Relaxed structures: P-3m1 Co2AlSi2(0001) on P6/mmm LaZn5(10-10)

7 cells of Co2AlSi2(0001) on 4 of LaZn5(10-10), with [1-100] along [1-213]; the film is strained by +1.7% and −2.6% in the plane and +0.5% along its normal. The learned potential PET-MAD placed the film on the substrate, for up to three pairs of terminations. DFT then relaxed up to 6 Å on each side of the interface, with the rest of the substrate held and the rest of the film rigid, and the same atoms of each slab alone.

The interface (21 Al, 42 Co, 12 La, 42 Si and 60 Zn atoms), relaxed in r2SCAN+rVV10:
177
Lattice="4.1829 5.4098 0 -12.5488 5.4098 0 0 0 40.32" pbc="T T F"
Zn -8.375 5.402 6.852
Zn -4.192 5.402 6.852
Zn -0.009 5.402 6.852
Zn 4.174 5.402 6.852
Zn -2.099 1.282 7.62
Zn -6.28 4.118 7.625
Zn -2.097 4.118 7.625
Zn 2.086 4.118 7.625
Zn -10.464 6.692 7.62
Zn -6.282 6.692 7.62
Zn -2.099 6.692 7.62
Zn -6.28 9.527 7.625
Zn -4.189 2.699 7.955
Zn -0.006 2.699 7.955
Zn -8.372 8.109 7.955
Zn -4.189 8.109 7.955
Zn -2.093 2.702 9.798
Zn 2.09 2.702 9.798
La -8.364 5.408 9.834
La -4.181 5.408 9.834
La 0.002 5.408 9.834
Zn -6.276 8.112 9.798
Zn -2.093 8.112 9.798
La -8.364 10.818 9.834
Zn -4.183 2.702 11.367
Zn 0 2.702 11.367
Zn -8.366 8.112 11.367
Zn -4.183 8.112 11.367
Zn -2.091 1.353 12.108
Zn -6.274 4.057 12.108
Zn -2.091 4.057 12.108
Zn 2.091 4.057 12.108
Zn -10.457 6.762 12.108
Zn -6.274 6.762 12.108
Zn -2.091 6.762 12.108
Zn -6.274 9.467 12.108
Zn 0 0 12.889
Zn -8.366 5.41 12.889
Zn -4.183 5.41 12.889
Zn 0 5.41 12.889
La -4.211 2.672 14.414
La 0.022 2.726 14.431
Zn -10.472 5.436 14.442
Zn 2.075 5.355 14.423
La -8.388 8.126 14.428
Zn -6.295 5.417 14.457
Zn -2.066 5.383 14.498
La -4.178 8.125 14.491
Zn -4.191 5.37 16.028
Zn 4.151 5.402 16.098
Zn -8.404 5.472 16.07
Zn -0.039 5.397 16.251
Zn -2.092 1.452 16.427
Zn -6.279 9.436 16.713
Zn 2.046 4.091 16.829
Zn -10.532 6.734 16.812
Zn -2.131 6.765 16.785
Zn -6.399 4.179 16.892
Zn -6.251 6.801 16.889
Zn -2.077 3.988 16.981
Zn -4.353 2.876 17.379
Zn -8.405 8.043 17.434
Zn -0.076 2.566 17.576
Zn -4.22 8.197 17.674
Zn 1.91 2.815 19.081
La -4.091 5.439 19.116
Zn -1.998 8.058 19.185
La -8.49 5.62 19.291
La -8.108 10.334 19.319
La 1.102 6.537 19.365
Zn -6.242 7.859 19.449
Zn -0.95 3.45 19.687
Si -9.544 8.139 21.23
Si -0.638 1.279 21.339
Si -3.584 3.479 21.336
Si -6.392 5.786 21.275
Si -2.998 7.38 21.3
Si -5.903 9.616 21.289
Si -0.078 4.96 21.365
Co -7.352 7.878 21.932
Co 2.203 4.801 22.039
Co -10.935 6.323 21.977
Co -7.914 4.044 22.107
Co -4.302 5.567 22.122
Co -0.752 7.11 22.062
Co -1.415 3.227 22.154
Al 0.836 2.979 22.813
Al -5.729 3.773 22.848
Al -8.721 6.095 22.762
Al -5.139 7.641 22.818
Al -8.134 9.941 22.766
Al -2.768 1.43 22.891
Al -2.148 5.328 22.869
Co -0.535 1.178 23.614
Co -3.55 3.513 23.635
Co 0.049 5.044 23.624
Co -6.531 5.869 23.588
Co -2.932 7.397 23.61
Co -9.516 8.141 23.557
Co -5.953 9.703 23.586
Si -7.92 4.057 24.43
Si 2.253 4.796 24.422
Si -10.9 6.348 24.411
Si -0.752 7.133 24.44
Si -7.329 7.909 24.405
Si -1.349 3.254 24.463
Si -4.334 5.599 24.451
Si -0.562 1.171 25.846
Si -6.547 5.828 25.835
Si -2.955 7.371 25.844
Si -9.53 8.13 25.824
Si -5.951 9.68 25.834
Si -3.562 3.498 25.855
Si 0.033 5.049 25.851
Co -1.355 3.252 26.692
Co -7.928 4.025 26.692
Co 2.23 4.798 26.692
Co -4.343 5.571 26.692
Co -10.916 6.343 26.692
Co -0.758 7.116 26.692
Co -7.331 7.889 26.692
Al -2.745 1.454 27.439
Al 0.841 3 27.439
Al -5.732 3.772 27.439
Al -2.147 5.318 27.439
Al -8.72 6.091 27.439
Al -5.135 7.637 27.439
Al -8.123 9.955 27.439
Co -0.549 1.202 28.19
Co -3.537 3.521 28.19
Co 0.049 5.066 28.19
Co -6.525 5.839 28.19
Co -2.939 7.385 28.19
Co -9.512 8.158 28.19
Co -5.927 9.703 28.19
Si -1.339 3.274 29.025
Si -7.913 4.047 29.025
Si 2.246 4.82 29.025
Si -4.327 5.592 29.025
Si -10.9 6.365 29.025
Si -0.742 7.138 29.025
Si -7.315 7.911 29.025
Si -0.56 1.196 30.459
Si -3.548 3.515 30.459
Si 0.037 5.061 30.459
Si -6.536 5.833 30.459
Si -2.951 7.379 30.459
Si -9.524 8.152 30.459
Si -5.938 9.698 30.459
Co -1.344 3.272 31.255
Co -7.917 4.045 31.255
Co 2.241 4.818 31.255
Co -4.332 5.591 31.255
Co -10.905 6.364 31.255
Co -0.746 7.136 31.255
Co -7.319 7.909 31.255
Al -2.736 1.472 32.127
Al 0.85 3.018 32.127
Al -5.724 3.791 32.127
Al -2.138 5.337 32.127
Al -8.711 6.109 32.127
Al -5.126 7.655 32.127
Al -8.114 9.974 32.127
Co -0.538 1.22 32.806
Co -3.526 3.539 32.806
Co 0.059 5.084 32.806
Co -6.514 5.857 32.806
Co -2.929 7.403 32.806
Co -9.502 8.176 32.806
Co -5.916 9.721 32.806
Si -1.335 3.284 33.552
Si -7.908 4.056 33.552
Si 2.25 4.829 33.552
Si -4.323 5.602 33.552
Si -10.896 6.375 33.552
Si -0.738 7.148 33.552
Si -7.311 7.92 33.552

The strained slab of P-3m1 Co2AlSi2(0001) alone (21 Al, 42 Co and 42 Si atoms), relaxed in r2SCAN+rVV10:
105
Lattice="4.1829 5.4098 0 -12.5488 5.4098 0 0 0 25.6" pbc="T T F"
Si -0.597 1.176 6.663
Si -3.585 3.494 6.663
Si 0.001 5.04 6.663
Si -6.572 5.813 6.663
Si -2.987 7.359 6.663
Si -9.56 8.131 6.663
Si -5.975 9.677 6.663
Co -1.388 3.246 7.414
Co -7.961 4.019 7.414
Co 2.197 4.791 7.414
Co -4.376 5.564 7.414
Co -10.949 6.337 7.414
Co -0.791 7.11 7.414
Co -7.364 7.883 7.414
Al -2.777 1.448 8.119
Al 0.808 2.994 8.119
Al -5.765 3.767 8.119
Al -2.179 5.312 8.119
Al -8.753 6.085 8.119
Al -5.167 7.631 8.119
Al -8.155 9.95 8.119
Co -0.583 1.194 8.967
Co -3.571 3.513 8.967
Co 0.014 5.058 8.967
Co -6.559 5.831 8.967
Co -2.974 7.377 8.967
Co -9.547 8.15 8.967
Co -5.961 9.695 8.967
Si -1.37 3.267 9.78
Si -7.944 4.04 9.78
Si 2.215 4.813 9.78
Si -4.358 5.585 9.78
Si -10.931 6.358 9.78
Si -0.773 7.131 9.78
Si -7.346 7.904 9.78
Si -0.593 1.18 11.198
Si -3.581 3.498 11.198
Si 0.005 5.044 11.198
Si -6.568 5.817 11.198
Si -2.983 7.362 11.198
Si -9.556 8.135 11.198
Si -5.971 9.681 11.198
Co -1.381 3.252 12.051
Co -7.954 4.025 12.051
Co 2.204 4.798 12.051
Co -4.369 5.571 12.051
Co -10.942 6.343 12.051
Co -0.783 7.116 12.051
Co -7.357 7.889 12.051
Al -2.77 1.454 12.799
Al 0.815 3 12.799
Al -5.758 3.772 12.799
Al -2.172 5.318 12.799
Al -8.746 6.091 12.799
Al -5.16 7.637 12.799
Al -8.148 9.955 12.799
Co -0.575 1.202 13.55
Co -3.562 3.521 13.55
Co 0.023 5.066 13.55
Co -6.55 5.839 13.55
Co -2.965 7.385 13.55
Co -9.538 8.158 13.55
Co -5.953 9.703 13.55
Si -1.365 3.274 14.385
Si -7.938 4.047 14.385
Si 2.22 4.82 14.385
Si -4.353 5.592 14.385
Si -10.926 6.365 14.385
Si -0.767 7.138 14.385
Si -7.341 7.911 14.385
Si -0.586 1.196 15.819
Si -3.574 3.515 15.819
Si 0.012 5.061 15.819
Si -6.562 5.833 15.819
Si -2.976 7.379 15.819
Si -9.549 8.152 15.819
Si -5.964 9.698 15.819
Co -1.37 3.272 16.615
Co -7.943 4.045 16.615
Co 2.216 4.818 16.615
Co -4.357 5.591 16.615
Co -10.931 6.364 16.615
Co -0.772 7.136 16.615
Co -7.345 7.909 16.615
Al -2.761 1.472 17.487
Al 0.824 3.018 17.487
Al -5.749 3.791 17.487
Al -2.164 5.337 17.487
Al -8.737 6.109 17.487
Al -5.152 7.655 17.487
Al -8.139 9.974 17.487
Co -0.564 1.22 18.166
Co -3.552 3.539 18.166
Co 0.034 5.084 18.166
Co -6.539 5.857 18.166
Co -2.954 7.403 18.166
Co -9.527 8.176 18.166
Co -5.942 9.721 18.166
Si -1.361 3.284 18.912
Si -7.934 4.056 18.912
Si 2.224 4.829 18.912
Si -4.349 5.602 18.912
Si -10.922 6.375 18.912
Si -0.763 7.148 18.912
Si -7.336 7.92 18.912

The interface (21 Al, 42 Co, 12 La, 42 Si and 60 Zn atoms), relaxed in r2SCAN+rVV10:
177
Lattice="4.1829 5.4098 0 -12.5488 5.4098 0 0 0 40.32" pbc="T T F"
Zn -2.096 1.277 7.075
Zn -6.28 4.127 7.078
Zn -2.097 4.127 7.078
Zn 2.086 4.127 7.078
Zn -10.462 6.687 7.075
Zn -6.279 6.687 7.075
Zn -2.096 6.687 7.075
Zn -6.28 9.537 7.078
Zn -4.189 2.7 7.428
Zn -0.006 2.7 7.428
Zn -8.372 8.11 7.428
Zn -4.189 8.11 7.428
La -8.365 5.407 9.088
La -4.182 5.407 9.088
La 0.001 5.407 9.088
La -8.365 10.817 9.088
Zn -2.094 2.702 9.249
Zn 2.089 2.702 9.249
Zn -6.277 8.112 9.249
Zn -2.094 8.112 9.249
Zn -4.185 2.702 10.716
Zn -0.002 2.702 10.716
Zn -8.368 8.111 10.716
Zn -4.185 8.111 10.716
Zn -2.093 1.341 11.49
Zn -6.275 4.071 11.483
Zn -2.092 4.071 11.483
Zn 2.09 4.071 11.483
Zn -10.459 6.751 11.49
Zn -6.276 6.751 11.49
Zn -2.093 6.751 11.49
Zn -6.275 9.48 11.483
Zn 0 0 12.23
Zn -8.366 5.41 12.23
Zn -4.183 5.41 12.23
Zn 0 5.41 12.23
La -4.183 2.705 13.791
La 0 2.705 13.791
Zn -10.457 5.41 13.791
Zn -6.274 5.41 13.791
Zn -2.091 5.41 13.791
Zn 2.091 5.41 13.791
La -8.366 8.115 13.791
La -4.183 8.115 13.791
Zn -8.343 5.396 15.24
Zn -12.518 5.407 15.428
Zn -0.029 5.404 15.369
Zn -4.215 5.438 15.479
Zn -2.124 1.309 16.006
Zn -2.137 4.07 15.994
Zn -6.263 4.039 16.087
Zn -10.39 6.748 16.123
Zn -6.285 6.839 16.1
Zn 2.086 4.093 16.152
Zn -2.099 6.714 16.224
Zn -6.234 9.505 16.259
Zn 0.008 2.638 16.724
Zn -4.221 2.668 16.92
Zn -4.173 8.042 16.944
Zn -8.358 8.302 17.034
Zn -2.058 2.687 18.061
La -8.193 5.454 18.239
Zn 1.908 2.7 18.348
Zn -6.251 2.728 18.447
La -0.079 5.103 18.564
La -0.046 0.295 18.682
Zn -6.182 8.165 18.652
La -4.218 5.452 18.864
Zn -3.959 2.532 19.582
Zn -8.663 7.978 19.694
Zn -3.912 8.601 20.069
Zn -1.347 2.858 20.332
Si 1.016 2.662 20.954
Si -5.761 3.444 21.041
Si 1.391 6.34 21.047
Si -5.446 7.146 21.045
Si -2.149 5.067 21.051
Si -8.75 5.824 21.117
Si -8.127 9.672 21.202
Co -0.583 0.93 21.838
Co 0.002 4.631 21.833
Co -3.022 7.07 21.817
Co -5.886 9.351 21.783
Co -3.503 3.186 21.872
Co -6.581 5.427 21.884
Co -9.509 7.851 22.01
Al -0.77 6.773 22.541
Al -4.36 5.234 22.572
Al -10.914 6.023 22.571
Al 2.231 4.492 22.652
Al -7.332 7.568 22.7
Al -7.946 3.684 22.774
Al -1.368 2.932 22.884
Co 0.846 2.676 23.394
Co -5.736 3.413 23.374
Co -2.169 5.022 23.384
Co -8.726 5.752 23.409
Co 1.416 6.534 23.387
Co -5.15 7.301 23.387
Co -8.094 9.664 23.431
Si -0.529 0.871 24.236
Si -3.586 3.193 24.233
Si 0.047 4.764 24.224
Si -6.518 5.499 24.234
Si -2.945 7.038 24.221
Si -5.934 9.395 24.232
Si -9.528 7.827 24.269
Si 0.82 2.66 25.636
Si -5.759 3.417 25.634
Si -2.166 4.978 25.635
Si -8.741 5.742 25.646
Si 1.419 6.519 25.636
Si -5.157 7.293 25.635
Si -8.133 9.616 25.656
Co -0.564 0.863 26.489
Co -3.552 3.181 26.489
Co 0.034 4.727 26.489
Co -6.539 5.499 26.489
Co -2.954 7.045 26.489
Co -9.527 7.818 26.489
Co -5.942 9.364 26.489
Al -1.355 2.928 27.237
Al -7.929 3.701 27.237
Al 2.23 4.474 27.237
Al -4.343 5.247 27.237
Al -10.916 6.02 27.237
Al -0.758 6.793 27.237
Al -7.331 7.565 27.237
Co 0.84 2.676 27.988
Co -5.733 3.449 27.988
Co -2.148 4.995 27.988
Co -8.721 5.768 27.988
Co 1.438 6.541 27.988
Co -5.136 7.313 27.988
Co -8.123 9.632 27.988
Si -0.548 0.884 28.823
Si -3.536 3.203 28.823
Si 0.05 4.748 28.823
Si -6.523 5.521 28.823
Si -2.938 7.067 28.823
Si -9.511 7.84 28.823
Si -5.926 9.385 28.823
Si 0.829 2.671 30.257
Si -5.744 3.444 30.257
Si -2.159 4.989 30.257
Si -8.732 5.762 30.257
Si 1.426 6.535 30.257
Si -5.147 7.308 30.257
Si -8.135 9.626 30.257
Co -0.552 0.883 31.053
Co -3.54 3.201 31.053
Co 0.045 4.747 31.053
Co -6.528 5.519 31.053
Co -2.943 7.065 31.053
Co -9.516 7.838 31.053
Co -5.93 9.384 31.053
Al -1.347 2.947 31.925
Al -7.92 3.72 31.925
Al 2.239 4.493 31.925
Al -4.335 5.265 31.925
Al -10.908 6.038 31.925
Al -0.749 6.811 31.925
Al -7.322 7.584 31.925
Co 0.851 2.695 32.604
Co -5.722 3.468 32.604
Co -2.137 5.013 32.604
Co -8.71 5.786 32.604
Co 1.448 6.559 32.604
Co -5.125 7.332 32.604
Co -8.113 9.65 32.604
Si -0.544 0.894 33.35
Si -3.531 3.212 33.35
Si 0.054 4.758 33.35
Si -6.519 5.531 33.35
Si -2.934 7.076 33.35
Si -9.507 7.849 33.35
Si -5.922 9.395 33.35

The interface (21 Al, 42 Co, 12 La, 42 Si and 60 Zn atoms), relaxed in r2SCAN+rVV10:
177
Lattice="4.1829 5.4098 0 -12.5488 5.4098 0 0 0 40.32" pbc="T T F"
La -4.185 2.705 7.238
La -0.002 2.705 7.238
La -8.368 8.115 7.238
La -4.185 8.115 7.238
Zn -10.461 5.41 7.327
Zn -6.278 5.41 7.327
Zn -2.095 5.41 7.327
Zn 2.088 5.41 7.327
Zn -0.004 0.002 8.777
Zn -8.37 5.412 8.777
Zn -4.187 5.412 8.777
Zn -0.004 5.412 8.777
Zn -2.095 1.387 9.55
Zn -6.278 4.02 9.546
Zn -2.095 4.02 9.546
Zn 2.088 4.02 9.546
Zn -10.461 6.797 9.55
Zn -6.278 6.797 9.55
Zn -2.095 6.797 9.55
Zn -6.278 9.43 9.546
Zn -4.186 2.704 10.335
Zn -0.003 2.704 10.335
Zn -8.369 8.114 10.335
Zn -4.186 8.114 10.335
La 0.001 0 11.866
Zn -2.094 2.702 11.873
Zn 2.089 2.702 11.873
La -8.364 5.41 11.866
La -4.181 5.41 11.866
La 0.002 5.41 11.866
Zn -6.277 8.112 11.873
Zn -2.094 8.112 11.873
Zn -4.183 2.705 13.391
Zn 0 2.705 13.391
Zn -8.366 8.115 13.391
Zn -4.183 8.115 13.391
Zn -2.091 1.353 14.172
Zn -6.274 4.057 14.172
Zn -2.091 4.057 14.172
Zn 2.091 4.057 14.172
Zn -10.457 6.762 14.172
Zn -6.274 6.762 14.172
Zn -2.091 6.762 14.172
Zn -6.274 9.467 14.172
Zn -4.212 5.407 14.943
Zn -0.008 5.433 14.888
Zn -12.511 5.443 14.985
Zn -8.352 5.417 14.966
La -0.04 2.809 16.422
Zn -2.096 5.307 16.419
La -4.202 2.641 16.466
Zn -6.288 5.402 16.542
Zn 2.051 5.448 16.457
Zn -10.356 5.479 16.543
La -4.205 8.086 16.6
La -8.277 8.18 16.554
Zn -4.263 5.271 18.008
Zn 0.091 0.19 18.06
Zn -8.193 5.429 18.164
Zn 1.964 3.925 18.417
Zn -1.969 6.741 18.4
Zn -2.103 1.516 18.52
Zn -6.395 3.808 18.882
Zn -2.128 4.108 18.913
Zn -6.06 9.599 18.884
Zn -10.127 6.814 19.011
Zn 0.126 5.437 19.129
Zn -6.289 7.003 19.055
Zn 0.057 2.45 19.455
Zn -8.454 9.018 19.499
Zn -4.217 2.685 19.691
Zn -3.86 6.685 19.971
Si -4.616 8.789 20.833
Si -5.238 4.788 20.879
Si -11.795 5.621 20.914
Si -1.538 6.202 20.898
Si -8.106 7.094 20.901
Si -2.035 2.487 20.969
Si 1.454 4.038 20.953
Co -6.594 2.93 21.489
Co -9.564 5.383 21.517
Co -3.01 4.549 21.609
Co 0.653 6.141 21.644
Co -5.884 6.869 21.667
Co 0.066 2.246 21.836
Co -8.932 9.212 21.804
Al -7.344 5.06 22.39
Al -6.722 8.946 22.429
Al -4.371 2.759 22.49
Al -0.76 4.313 22.497
Al 2.839 5.866 22.507
Al -10.293 7.408 22.507
Al -3.745 6.618 22.619
Co -2.178 2.518 23.237
Co 1.446 4.093 23.248
Co -5.15 4.816 23.193
Co -11.654 5.598 23.227
Co -1.558 6.387 23.191
Co -8.1 7.119 23.204
Co -4.525 8.718 23.168
Si -6.532 3.052 24.034
Si -9.495 5.352 24.037
Si -5.954 6.887 24.049
Si 0.067 2.271 24.095
Si -2.951 4.551 24.053
Si 0.643 6.13 24.056
Si -8.889 9.225 24.082
Si -4.552 8.686 25.446
Si -2.163 2.492 25.471
Si 1.428 4.053 25.472
Si -5.154 4.808 25.456
Si -11.707 5.586 25.464
Si -1.561 6.361 25.453
Si -8.142 7.123 25.459
Co 0.041 2.249 26.307
Co -6.533 3.021 26.307
Co -2.947 4.567 26.307
Co -9.52 5.34 26.307
Co 0.638 6.113 26.307
Co -5.935 6.886 26.307
Co -8.923 9.204 26.307
Al -4.336 2.769 27.055
Al -0.751 4.315 27.055
Al -7.324 5.088 27.055
Al 2.834 5.86 27.055
Al -3.739 6.633 27.055
Al -10.312 7.406 27.055
Al -6.727 8.952 27.055
Co -2.141 2.517 27.806
Co 1.444 4.063 27.806
Co -5.129 4.835 27.806
Co -11.702 5.608 27.806
Co -1.543 6.381 27.806
Co -8.117 7.154 27.806
Co -4.531 8.7 27.806
Si 0.057 2.27 28.641
Si -6.517 3.043 28.641
Si -2.931 4.589 28.641
Si -9.505 5.362 28.641
Si 0.654 6.134 28.641
Si -5.919 6.907 28.641
Si -8.907 9.226 28.641
Si -2.152 2.511 30.075
Si 1.433 4.057 30.075
Si -5.14 4.83 30.075
Si -11.713 5.603 30.075
Si -1.555 6.375 30.075
Si -8.128 7.148 30.075
Si -4.543 8.694 30.075
Co 0.052 2.269 30.871
Co -6.521 3.042 30.871
Co -2.936 4.587 30.871
Co -9.509 5.36 30.871
Co 0.649 6.133 30.871
Co -5.924 6.906 30.871
Co -8.912 9.224 30.871
Al -4.328 2.787 31.743
Al -0.742 4.333 31.743
Al -7.316 5.106 31.743
Al 2.843 5.879 31.743
Al -3.73 6.652 31.743
Al -10.303 7.424 31.743
Al -6.718 8.97 31.743
Co -2.13 2.535 32.422
Co 1.455 4.081 32.422
Co -5.118 4.854 32.422
Co -11.691 5.627 32.422
Co -1.533 6.399 32.422
Co -8.106 7.172 32.422
Co -4.52 8.718 32.422
Si 0.061 2.28 33.168
Si -6.513 3.053 33.168
Si -2.927 4.598 33.168
Si -9.5 5.371 33.168
Si 0.658 6.144 33.168
Si -5.915 6.917 33.168
Si -8.903 9.236 33.168
